Relaxed structures from a DFT study of these cases:
- an O vacancy near the interface of amorphous HfO2 on amorphous In3GaZn2O8
- an O vacancy with added F near the interface of amorphous HfO2 on amorphous In3GaZn2O8

They can include metastable forms and reference structures, such as a clean host or a free molecule. Learned potentials proposed many of the starting structures, and made any amorphous part.

A periodic cell (FGa10Hf40In30O159Zn20, charge +3), relaxed in r2SCAN:
260
Lattice="11 0 0 0 11 0 0 0 26.6804" pbc="T T T"
O 7.908 0.92 0.012
O 4.332 5.742 0.339
In 1.72 9.252 0.26
O 5.059 0.019 0.535
Ga 0.843 4.077 0.744
O 3.464 8.256 0.732
In 9.638 1.828 0.944
O 10.522 5.398 0.924
Zn 4.973 1.876 1.12
O 0.389 7.786 1.134
O 6.995 5.346 1.421
Zn 6.916 7.428 1.453
O 7.422 9.607 1.482
O 8.855 7.338 1.611
In 9.641 9.382 1.788
O 0.566 2.611 1.901
O 0.708 10.202 1.913
In 1.86 0.949 2.03
O 1.928 5 2.048
In 4.817 9.502 1.955
Zn 7.187 0.451 2.078
In 3.651 6.495 2.119
In 8.87 5.258 2.335
Zn 5.888 4.121 2.364
Ga 0.719 6.437 2.397
O 9.206 0.389 2.454
O 3.556 2.119 2.517
O 6.439 2.29 2.451
O 9.125 3.2 2.755
O 5.379 7.611 2.768
O 3.121 10.394 2.976
Zn 3.018 3.787 3.334
O 2.104 7.308 3.292
O 4.599 4.991 3.46
O 5.803 10.754 3.451
O 10.516 5.868 3.679
In 1.529 9.217 3.712
Zn 4.212 0.79 3.933
Zn 7.708 2.4 3.921
In 10.971 3.42 3.933
O 10.255 9.083 3.891
O 0.697 1.28 4.167
O 7.898 5.614 4.254
In 9.962 0.132 4.5
In 5.777 6.549 4.647
In 9.253 7.371 4.683
O 8.024 0.713 4.915
O 1.869 3.728 4.915
O 7.284 8.059 4.888
In 6.649 9.94 5.2
O 3.566 1.199 5.655
O 7.075 3.102 5.665
O 9.825 3.634 5.653
O 3.847 6.822 5.661
O 1.839 9.17 5.745
Ga 8.141 4.634 5.839
In 1.573 1.467 6.087
In 2.617 5.219 6.217
O 4.732 9.625 6.157
O 6.29 5.447 6.375
O 10.761 0.136 6.481
Ga 3.361 8.396 6.481
O 9.909 7.97 6.56
Zn 5.528 3.59 6.833
In 7.659 1.43 6.93
Zn 0.338 9.226 6.945
Ga 4.396 0.215 7.078
O 7.443 10.367 7.094
O 5.582 1.653 7.364
O 8.827 5.341 7.43
O 3.857 4.195 7.495
O 1.032 5.511 7.472
In 10.569 3.991 7.689
F 2.578 0.196 7.781
O 0.916 2.296 7.921
Ga 9.155 7.084 7.939
O 9.088 2.322 8.098
Zn 6.377 6.064 8.173
O 2.847 8.084 8.239
In 10.364 0.589 8.535
O 7.528 7.571 8.721
O 6.337 4.078 8.803
O 0.51 9.764 8.851
O 4.827 10.488 8.877
Zn 1.479 6.732 8.952
In 6.981 9.726 8.969
O 10.426 7.038 9.3
Zn 5.401 1.359 9.397
Zn 2.02 2.091 9.47
In 2.627 9.74 9.549
In 4.328 4.47 9.569
O 7.242 1.127 9.664
In 8.013 3.359 9.749
O 9.041 10.038 9.668
O 10.04 4.246 9.807
O 5.265 6.431 9.814
O 3.947 2.445 9.871
O 2.635 5.636 10.215
Ga 10.487 8.826 10.229
O 10.434 1.215 10.512
O 2.287 0.474 10.652
O 1.405 8.055 10.711
Ga 9.782 5.922 10.783
In 6.998 7.107 10.962
O 6.517 9.164 10.957
In 3.74 7.202 11.099
In 8.516 0.535 11.213
O 1.622 2.958 11.244
O 7.992 5.279 11.162
O 9.122 7.695 11.318
O 3.648 9.22 11.458
In 10.561 3.044 11.633
O 8.453 2.673 11.747
Zn 0.771 0.399 11.833
Ga 5.214 10.094 11.823
In 3.572 1.926 11.924
O 10.797 9.697 12.048
O 4.059 4.088 12.065
In 2.025 4.808 12.108
O 5.432 0.895 12.213
O 10.859 5.255 12.176
O 5.405 6.806 12.524
In 1.302 8.331 12.797
Zn 8.029 4.223 12.889
O 7.993 10.652 12.992
O 2.612 6.617 13.143
In 9.128 8.802 13.114
O 10.798 1.489 13.16
Ga 4.988 5.128 13.239
O 2.592 0.967 13.519
O 5.226 9.842 13.729
O 6.385 4.107 13.791
O 1.217 3.923 13.947
O 10.686 7.496 13.875
O 7.727 7.686 14.069
Zn 5.876 7.987 14.059
Hf 6.389 0.454 14.272
O 9.208 4.533 14.4
Hf 10.954 5.573 14.383
Zn 3.356 10.379 14.371
O 2.244 8.772 14.645
Zn 9.815 0.697 14.718
Hf 1.208 2.024 14.682
O 4.314 5.321 14.977
O 5.188 1.938 15.086
Hf 3.126 7.002 15.348
O 8.104 0.442 15.39
O 0.519 10.95 15.383
Zn 8.289 6.734 15.59
O 10.442 2.416 15.661
O 4.881 7.99 15.702
Hf 5.802 3.919 15.769
O 1.471 5.924 15.813
O 2.465 2.375 16.217
O 5.883 10.786 16.19
O 9.975 5.939 16.258
O 3.13 10.716 16.302
O 7.467 2.803 16.369
Hf 9.241 3.85 16.438
O 6.946 5.459 16.385
Hf 1.369 9.734 16.706
Hf 4.342 1.218 16.862
O 7.636 7.962 17.052
Hf 5.808 8.954 17.226
Hf 7.787 0.922 17.335
O 4.643 3.418 17.345
O 2.487 7.839 17.267
O 10.797 8.297 17.372
O 0.144 4.112 17.576
Hf 0.655 6.428 17.657
O 9.485 10.705 17.665
Hf 2.03 3.325 17.908
O 9.241 2.111 18.226
O 8.63 4.667 18.222
O 5.945 1.285 18.323
Hf 7.059 6.059 18.349
Hf 9.046 8.822 18.344
O 5.317 7.395 18.445
O 4.495 9.913 18.536
O 7.23 10.043 18.532
O 1.296 10.675 18.484
O 3.361 1.881 18.677
O 2.187 5.193 18.706
O 0.894 2.147 19.117
Hf 10.49 0.574 19.243
O 6.008 4.805 19.339
Hf 10.081 3.687 19.44
Hf 3.61 8.161 19.402
Hf 5.231 2.996 19.453
O 10.685 5.876 19.493
O 8.351 7.197 19.489
O 1.497 7.727 19.739
O 10.017 9.497 20
Hf 2.508 0.677 20.103
Hf 5.908 10.707 20.057
O 6.831 2.444 20.508
Hf 1.537 5.784 20.643
O 4.527 1.05 20.734
O 9.83 1.953 20.703
O 8.723 4.497 20.727
O 3.631 6.574 20.657
O 2.724 9.713 20.746
O 5.087 9.041 20.922
O 0.641 0.19 21.011
O 0.498 3.997 21.036
O 4.285 3.697 21.138
Hf 9.298 6.348 21.141
Hf 0.708 9.078 21.2
O 7.343 10.672 21.399
O 2.303 1.93 21.724
O 0.106 6.979 21.876
Hf 7.505 3.484 22.004
Hf 0.322 2.144 22.093
O 8.036 7.609 22.095
Hf 4.399 5.493 22.226
O 6.414 5.196 22.385
O 2.264 5.632 22.538
Hf 3.909 9.136 22.611
Hf 4.152 2.153 22.661
Hf 8.214 9.523 22.665
O 1.966 8.559 22.828
O 10.227 9.404 22.798
O 4.194 0.037 23.126
O 8.854 5.349 23.081
O 6.201 2.355 23.265
O 8.902 2.599 23.29
O 4.809 7.365 23.286
O 4.046 4.049 23.63
O 0.614 0.669 23.734
O 0.443 3.248 23.82
Hf 7.257 6.575 23.798
Hf 1.355 6.859 23.826
O 7.273 8.636 24.264
O 8.612 10.905 24.278
Hf 9.73 4.19 24.547
O 3.225 1.844 24.577
Hf 7.521 1.695 24.685
Hf 10.519 10.243 24.692
O 6.135 0.176 24.933
O 10.932 5.9 24.903
O 3.746 9.197 24.87
O 5.757 5.782 25.007
O 2.808 6.296 25.056
O 0.585 8.492 25.244
Hf 4.126 0.12 25.273
Hf 1.184 1.89 25.279
O 8.056 3.478 25.524
O 8.406 6.247 25.497
Hf 3.868 4.308 25.602
Hf 4.482 7.373 25.596
Hf 7.292 9.855 26.04
O 10.841 0.562 26.208
O 10.607 3.124 26.2
O 9.294 9.131 26.222
O 2.178 3.509 26.296
Zn 6.786 4.697 26.298
Hf 10.04 7.103 26.34
O 5.288 3.162 26.416
O 2.385 0.313 26.527
O 6.046 8.287 26.567

A periodic cell (FGa10Hf40In30O159Zn20, net moment 1 μB), relaxed in r2SCAN:
260
Lattice="11 0 0 0 11 0 0 0 26.6804" pbc="T T T"
O 4.313 5.726 0.328
In 1.72 9.246 0.264
O 5.046 0 0.511
Ga 0.818 4.083 0.723
O 3.469 8.248 0.725
In 9.599 1.831 0.938
O 10.491 5.386 0.9
Zn 5.019 1.867 1.082
O 0.413 7.754 1.104
O 6.961 5.3 1.427
Zn 6.893 7.399 1.423
O 7.395 9.639 1.47
O 8.846 7.332 1.57
In 9.598 9.382 1.797
O 0.527 2.619 1.869
O 0.683 10.183 1.895
In 1.814 0.95 2.019
O 1.913 5.004 2.029
In 4.846 9.495 1.961
In 3.65 6.486 2.118
Zn 7.201 0.41 2.258
In 8.847 5.268 2.318
O 3.519 2.153 2.42
Ga 0.72 6.443 2.394
O 9.211 0.398 2.472
O 6.36 2.245 2.537
Zn 5.897 4.101 2.455
O 9.073 3.197 2.735
O 5.377 7.593 2.763
O 3.114 10.403 2.928
Zn 2.989 3.782 3.33
O 2.103 7.312 3.296
O 4.565 4.992 3.485
O 5.78 10.691 3.548
O 10.516 5.852 3.663
In 1.543 9.23 3.722
Zn 4.249 0.862 3.781
In 10.923 3.456 3.906
O 10.266 9.066 3.888
Zn 7.715 2.407 3.973
O 0.665 1.303 4.122
O 7.895 5.605 4.24
In 9.962 0.12 4.509
In 5.782 6.558 4.661
In 9.262 7.357 4.7
O 1.835 3.738 4.919
O 7.297 8.067 4.885
O 8.022 0.685 4.965
In 6.678 9.926 5.306
O 3.474 1.298 5.471
O 9.815 3.65 5.65
O 7.06 3.084 5.705
O 3.859 6.865 5.692
O 1.882 9.206 5.768
Ga 8.098 4.643 5.861
In 1.505 1.61 6.03
In 2.624 5.237 6.224
O 4.759 9.667 6.343
O 6.326 5.5 6.378
O 10.797 0.167 6.478
Ga 3.371 8.414 6.548
O 9.912 8.01 6.569
Ga 4.321 0.381 6.792
Zn 5.512 3.606 6.877
Zn 0.357 9.255 6.949
In 7.638 1.425 6.989
O 7.454 10.353 7.21
O 5.537 1.559 7.418
O 8.844 5.358 7.434
O 3.814 4.185 7.513
O 1.028 5.549 7.464
In 10.577 4.018 7.68
F 2.807 0.24 7.872
O 0.946 2.306 7.938
Ga 9.17 7.098 7.942
O 9.111 2.341 8.092
Zn 6.392 6.078 8.18
O 2.888 8.096 8.307
In 10.389 0.611 8.537
O 6.347 4.084 8.803
O 7.556 7.568 8.766
O 0.555 9.796 8.853
Zn 1.496 6.73 8.965
In 7.035 9.69 9.101
O 10.446 7.044 9.289
Zn 5.395 1.302 9.425
Zn 2.066 2.094 9.483
In 4.33 4.474 9.556
In 2.641 9.724 9.639
O 4.938 10.375 9.614
O 7.278 1.184 9.679
O 9.089 10.044 9.71
In 8.029 3.361 9.753
O 10.064 4.257 9.808
O 5.289 6.433 9.837
O 3.98 2.456 9.904
O 2.653 5.647 10.248
Ga 10.53 8.823 10.245
O 10.459 1.238 10.504
O 2.318 0.482 10.692
O 1.374 8.052 10.712
Ga 9.82 5.927 10.781
In 7.031 7.076 11.007
In 3.782 7.184 11.137
In 8.553 0.565 11.227
O 1.647 2.971 11.249
O 8.026 5.269 11.174
O 6.669 9.112 11.171
O 9.187 7.679 11.332
In 10.588 3.055 11.627
Ga 5.172 10.136 11.584
O 3.568 9.154 11.654
Zn 0.784 0.409 11.846
O 8.482 2.69 11.763
In 3.597 1.93 11.959
O 4.062 4.083 12.111
In 2.041 4.807 12.136
O 10.831 9.71 12.07
O 5.458 0.903 12.235
O 10.882 5.258 12.187
O 5.42 6.77 12.554
In 1.357 8.363 12.805
Zn 8.053 4.225 12.902
O 8.103 10.724 13.042
In 9.148 8.815 13.102
O 10.816 1.516 13.153
O 2.608 6.61 13.194
Ga 5 5.112 13.276
O 2.602 0.982 13.553
O 5.235 9.867 13.685
O 6.406 4.093 13.803
O 10.723 7.52 13.881
O 1.225 3.935 13.974
Zn 5.89 8.056 14
O 7.742 7.704 14.064
Hf 6.38 0.439 14.229
Zn 3.398 10.37 14.341
O 9.211 4.589 14.409
Hf 10.979 5.603 14.391
Zn 9.778 0.713 14.668
Hf 1.181 2.03 14.698
O 2.253 8.777 14.691
O 4.323 5.305 15.009
O 5.198 1.936 15.089
O 8.087 0.436 15.408
Hf 3.151 7 15.364
O 0.485 10.943 15.373
Zn 8.292 6.724 15.571
O 10.432 2.419 15.668
O 4.909 7.989 15.677
Hf 5.822 3.902 15.777
O 1.493 5.929 15.839
O 2.464 2.384 16.226
O 5.863 10.777 16.186
O 10.001 5.962 16.259
O 3.119 10.73 16.288
O 7.484 2.807 16.375
Hf 9.258 3.865 16.43
O 6.95 5.462 16.378
Hf 1.368 9.744 16.668
Hf 4.345 1.212 16.853
O 7.648 7.956 17.045
Hf 5.821 8.95 17.211
Hf 7.794 0.924 17.331
O 4.657 3.413 17.346
O 2.521 7.839 17.296
O 10.81 8.299 17.371
O 0.143 4.117 17.587
Hf 0.652 6.428 17.667
O 9.488 10.693 17.661
Hf 2.025 3.323 17.914
O 9.243 2.089 18.248
O 8.627 4.656 18.21
O 5.947 1.284 18.32
Hf 7.079 6.03 18.347
Hf 9.05 8.816 18.333
O 5.313 7.399 18.43
O 4.495 9.915 18.527
O 7.233 10.037 18.527
O 1.296 10.677 18.469
O 3.364 1.883 18.675
O 2.191 5.191 18.716
O 0.896 2.142 19.119
Hf 10.49 0.571 19.231
O 5.979 4.825 19.342
Hf 5.239 3.007 19.445
Hf 10.052 3.685 19.432
Hf 3.598 8.156 19.36
O 10.678 5.876 19.5
O 8.348 7.197 19.488
O 1.48 7.722 19.731
O 10.013 9.492 19.996
Hf 5.909 10.713 20.046
Hf 2.506 0.672 20.088
O 6.828 2.445 20.504
Hf 1.525 5.784 20.64
O 4.52 1.044 20.73
O 9.828 1.946 20.705
O 8.713 4.505 20.727
O 3.621 6.593 20.653
O 2.722 9.704 20.727
O 5.096 9.053 20.918
O 0.641 0.184 21.003
O 0.489 3.997 21.031
O 4.274 3.696 21.129
Hf 9.29 6.351 21.142
Hf 0.703 9.076 21.191
O 7.345 10.677 21.389
O 2.297 1.927 21.71
O 0.098 6.983 21.878
Hf 7.49 3.487 21.997
Hf 0.317 2.146 22.082
O 8.024 7.615 22.089
Hf 4.392 5.497 22.209
O 6.403 5.202 22.381
O 2.256 5.639 22.531
Hf 4.144 2.152 22.649
Hf 3.908 9.131 22.591
Hf 8.208 9.528 22.662
O 1.963 8.562 22.816
O 10.222 9.402 22.792
O 4.175 0.033 23.113
O 8.845 5.366 23.075
O 6.182 2.358 23.247
O 8.893 2.608 23.274
O 4.807 7.363 23.273
O 4.03 4.055 23.613
O 0.599 0.673 23.722
O 0.434 3.254 23.803
Hf 7.245 6.588 23.802
Hf 1.343 6.867 23.824
O 7.269 8.649 24.259
O 8.609 10.918 24.252
Hf 9.717 4.2 24.535
O 3.211 1.846 24.559
Hf 7.512 1.698 24.674
Hf 10.503 10.248 24.692
O 6.12 0.182 24.915
O 10.921 5.906 24.895
O 3.74 9.191 24.855
O 5.744 5.781 25.002
O 2.794 6.298 25.042
O 0.576 8.5 25.233
Hf 4.11 0.116 25.26
Hf 1.164 1.89 25.27
O 8.031 3.505 25.484
O 8.394 6.26 25.487
Hf 3.856 4.301 25.586
Hf 4.473 7.372 25.596
Hf 7.269 9.884 26.07
O 10.825 0.567 26.197
O 10.583 3.12 26.171
O 9.279 9.145 26.213
O 2.155 3.519 26.27
Zn 6.75 4.677 26.304
Hf 10.023 7.113 26.342
O 5.283 3.132 26.352
O 2.365 0.309 26.495
O 6.038 8.276 26.542
O 7.905 0.956 26.638

A periodic cell (FGa10Hf40In30O159Zn20, charge +1), relaxed in r2SCAN:
260
Lattice="11 0 0 0 11 0 0 0 26.6804" pbc="T T T"
O 4.314 5.735 0.338
In 1.715 9.251 0.259
O 5.041 0.014 0.528
Ga 0.824 4.087 0.727
O 3.458 8.254 0.739
In 9.605 1.836 0.938
O 10.503 5.398 0.92
Zn 5.011 1.879 1.082
O 0.398 7.777 1.121
O 6.963 5.308 1.435
Zn 6.891 7.403 1.428
O 7.396 9.64 1.48
O 8.843 7.337 1.6
In 9.594 9.391 1.796
O 0.535 2.629 1.887
O 0.68 10.198 1.904
In 1.825 0.955 1.994
O 1.913 5.007 2.04
In 4.848 9.496 1.957
In 3.642 6.495 2.121
Zn 7.191 0.432 2.211
In 8.846 5.27 2.322
O 3.518 2.158 2.43
Zn 5.882 4.109 2.437
Ga 0.711 6.445 2.391
O 9.206 0.408 2.479
O 6.359 2.261 2.541
O 9.077 3.202 2.747
O 5.37 7.597 2.777
O 3.112 10.408 2.929
Zn 2.986 3.789 3.328
O 2.092 7.312 3.303
O 4.564 4.996 3.489
O 5.782 10.707 3.542
O 10.515 5.86 3.671
In 1.537 9.233 3.703
Zn 4.241 0.858 3.783
In 10.929 3.461 3.907
O 10.258 9.081 3.893
Zn 7.707 2.402 3.972
O 0.655 1.314 4.135
O 7.9 5.614 4.248
In 9.954 0.132 4.505
In 5.78 6.561 4.661
In 9.254 7.363 4.686
O 1.837 3.748 4.918
O 7.292 8.076 4.882
O 8.021 0.688 4.975
In 6.671 9.935 5.292
O 3.464 1.298 5.473
O 9.821 3.647 5.646
O 7.065 3.084 5.708
O 3.848 6.867 5.686
O 1.867 9.218 5.748
Ga 8.1 4.642 5.859
In 1.499 1.592 6.035
In 2.624 5.239 6.229
O 4.746 9.672 6.317
O 6.321 5.503 6.374
O 10.786 0.162 6.474
Ga 3.355 8.423 6.527
O 9.907 8.002 6.555
Ga 4.314 0.379 6.795
Zn 5.514 3.607 6.881
Zn 0.35 9.247 6.942
In 7.63 1.423 7.002
O 7.433 10.351 7.199
O 5.53 1.56 7.408
O 8.843 5.355 7.426
O 3.817 4.193 7.512
O 1.025 5.548 7.459
In 10.575 4.019 7.678
F 2.789 0.236 7.856
O 0.946 2.307 7.924
Ga 9.164 7.096 7.934
O 9.115 2.338 8.081
Zn 6.383 6.075 8.179
O 2.866 8.104 8.279
In 10.383 0.607 8.536
O 6.347 4.08 8.796
O 7.55 7.566 8.751
O 0.543 9.794 8.839
Zn 1.49 6.731 8.967
In 7.026 9.683 9.092
O 10.438 7.043 9.278
Zn 5.394 1.301 9.428
Zn 2.057 2.088 9.479
In 4.328 4.471 9.564
In 2.631 9.715 9.635
O 4.935 10.375 9.59
O 7.28 1.19 9.658
In 8.031 3.366 9.749
O 9.08 10.046 9.694
O 10.063 4.255 9.797
O 5.286 6.429 9.835
O 3.974 2.453 9.89
O 2.65 5.651 10.238
Ga 10.52 8.823 10.24
O 10.457 1.238 10.497
O 2.309 0.477 10.677
O 1.361 8.055 10.698
Ga 9.816 5.926 10.774
In 7.028 7.074 11.01
In 8.549 0.568 11.219
O 1.644 2.97 11.237
O 8.024 5.267 11.161
In 3.783 7.171 11.154
O 6.658 9.108 11.152
O 9.18 7.681 11.322
In 10.585 3.053 11.631
O 3.565 9.149 11.627
Ga 5.166 10.134 11.575
Zn 0.785 0.409 11.849
O 8.478 2.691 11.751
In 3.592 1.931 11.951
O 4.064 4.09 12.088
In 2.035 4.805 12.13
O 10.823 9.71 12.059
O 5.451 0.902 12.211
O 10.876 5.254 12.175
O 5.427 6.768 12.552
In 1.348 8.359 12.796
Zn 8.047 4.222 12.898
O 8.087 10.719 13.023
O 10.808 1.515 13.149
In 9.144 8.817 13.098
O 2.615 6.612 13.167
Ga 4.997 5.109 13.272
O 2.591 0.978 13.536
O 5.227 9.869 13.67
O 6.399 4.084 13.793
O 10.717 7.514 13.867
O 1.218 3.933 13.961
Zn 5.888 8.061 14.001
O 7.739 7.702 14.054
Hf 6.375 0.439 14.226
Zn 3.392 10.372 14.339
O 9.206 4.582 14.401
Hf 10.969 5.598 14.387
Zn 9.777 0.716 14.676
Hf 1.178 2.028 14.698
O 2.251 8.773 14.676
O 4.317 5.306 15
O 5.188 1.933 15.08
O 8.083 0.426 15.399
Hf 3.147 7.005 15.363
O 0.487 10.945 15.368
Zn 8.283 6.728 15.57
O 10.432 2.423 15.665
O 4.905 7.992 15.674
Hf 5.817 3.899 15.772
O 1.485 5.93 15.828
O 2.46 2.386 16.223
O 5.859 10.777 16.18
O 9.992 5.959 16.252
O 3.114 10.729 16.284
O 7.479 2.8 16.366
Hf 9.249 3.865 16.43
O 6.948 5.457 16.375
Hf 1.362 9.745 16.672
Hf 4.341 1.212 16.851
O 7.642 7.954 17.044
Hf 5.816 8.95 17.212
Hf 7.789 0.921 17.326
O 4.659 3.409 17.343
O 2.513 7.84 17.288
O 10.804 8.297 17.37
O 0.135 4.12 17.587
Hf 0.645 6.425 17.661
O 9.484 10.691 17.659
Hf 2.016 3.323 17.913
O 9.236 2.089 18.246
O 8.619 4.655 18.212
O 5.944 1.283 18.32
Hf 7.071 6.029 18.347
Hf 9.045 8.815 18.334
O 5.305 7.399 18.428
O 4.49 9.917 18.528
O 7.228 10.036 18.527
O 1.29 10.679 18.469
O 3.359 1.886 18.675
O 2.183 5.191 18.715
O 0.889 2.143 19.122
Hf 10.482 0.572 19.231
O 5.975 4.824 19.347
Hf 5.235 3.006 19.443
Hf 10.044 3.687 19.433
Hf 3.596 8.158 19.365
O 10.672 5.88 19.501
O 8.338 7.197 19.49
O 1.479 7.726 19.735
O 10.009 9.491 19.997
Hf 5.904 10.714 20.046
Hf 2.5 0.674 20.088
O 6.82 2.44 20.509
Hf 1.52 5.787 20.639
O 4.513 1.044 20.732
O 9.82 1.95 20.706
O 8.71 4.508 20.737
O 3.617 6.591 20.656
O 2.715 9.708 20.733
O 5.087 9.052 20.919
O 0.635 0.188 21.005
O 0.485 3.998 21.034
O 4.274 3.695 21.135
Hf 9.284 6.357 21.141
Hf 0.698 9.079 21.192
O 7.336 10.676 21.396
O 2.294 1.928 21.714
O 0.092 6.987 21.883
Hf 7.482 3.486 21.996
Hf 0.314 2.15 22.077
O 8.017 7.619 22.097
Hf 4.388 5.496 22.208
O 6.4 5.204 22.388
O 2.251 5.641 22.535
Hf 3.901 9.135 22.591
Hf 4.14 2.152 22.65
Hf 8.198 9.531 22.671
O 1.955 8.565 22.824
O 10.212 9.409 22.8
O 4.179 0.033 23.122
O 8.843 5.375 23.09
O 6.179 2.361 23.261
O 8.882 2.612 23.284
O 4.796 7.368 23.282
O 4.026 4.056 23.619
O 0.597 0.674 23.728
O 0.428 3.254 23.809
Hf 7.242 6.589 23.805
Hf 1.339 6.868 23.822
O 7.261 8.649 24.273
O 8.599 10.92 24.271
Hf 9.714 4.202 24.536
O 3.206 1.845 24.566
Hf 7.506 1.707 24.685
Hf 10.499 10.254 24.693
O 6.116 0.187 24.933
O 10.917 5.911 24.905
O 3.724 9.197 24.87
O 5.74 5.788 25.009
O 2.788 6.301 25.054
O 0.569 8.504 25.242
Hf 4.109 0.12 25.265
Hf 1.163 1.899 25.267
O 8.04 3.503 25.507
O 8.384 6.269 25.508
Hf 3.857 4.31 25.59
Hf 4.466 7.377 25.595
Hf 7.268 9.882 26.072
O 10.825 0.576 26.205
O 10.589 3.132 26.187
O 9.277 9.149 26.228
O 2.162 3.517 26.283
Zn 6.76 4.693 26.304
Hf 10.02 7.117 26.346
O 5.287 3.148 26.366
O 2.364 0.315 26.512
O 6.02 8.29 26.564
O 7.896 0.959 26.667
